Crystal record: Ni3NCl2I (Pm)

Ni3NCl2I was built from Zn3PCl2I (Pm; itself a constructed crystal) by replacing P by N, then replacing Zn by Mg, then replacing Mg by Ni.

The geometry is from r2SCAN (our DFT code, 500 eV cutoff) under symmetry constraints. Values from PBEsol (our DFT code) follow a separate relaxation.

Computing times, on virtual CPUs of a shared AMD EPYC server
Method | k-points | One run
r2SCAN (our DFT code) | 6×11×6 | 3 min on 2 CPUs
PBEsol (our DFT code) | 6×11×6 | 2.6 min on 1 CPU
TASK (VASP) | 6×11×6 | not given
HSE06 (VASP) | 4×6×4 | not given
One run is the wall time to compute the 7-atom cell from scratch, at fixed geometry with those k-points, plus any analysis of its bands, orbitals and charges, which differs between methods.

The formation energy's elemental references include the I2 molecule. The density of states is a broadened average over interpolated bands, and can be 20% or more from the value at the Fermi level itself. Bulk Ni3NCl2I was computed with parallel spins. At its relaxed geometry under PBEsol, one antiparallel start ends within 15 meV per magnetic atom, so the true order is left open. That test may not hold for r2SCAN, which finds much larger moments.

Property | Method and value
Formation energy (eV/atom) | PBEsol gives −0.228
Spin moment per atom (μB) | PBEsol gives 0.06
Volume per atom (Å³) | PBEsol gives 18.10
Density of states at E_F (states/eV per atom) | PBEsol gives 0.50

TASK in the program VASP disagrees on the spin moment per atom, giving 0.35 μB. The hybrid HSE06 in our DFT code has no result, as its electronic state failed the program's own checks. The machine-learned potential MACE-MPA-0 has no result, as it relaxes the crystal to another structure.

At 0 K, r2SCAN finds no imaginary vibration at the zone centre.

The crystal is monoclinic (Pm). Its primitive cell in JSON:
{"lattice_angstrom": [[6.9914, 0.0, 0.0895], [0.0, 3.5286, 0.0], [-0.3535, 0.0, 5.6218]], "species": ["N", "Cl", "Cl", "Ni", "Ni", "Ni", "I"], "fractional": [[0.7072, 0.0, 0.0996], [0.9887, 0.0, 0.6393], [0.1698, 0.5, 0.1295], [0.9681, 0.0, 0.0387], [0.7109, 0.0, 0.4185], [0.6882, 0.5, 0.0508], [0.5175, 0.5, 0.6428]]}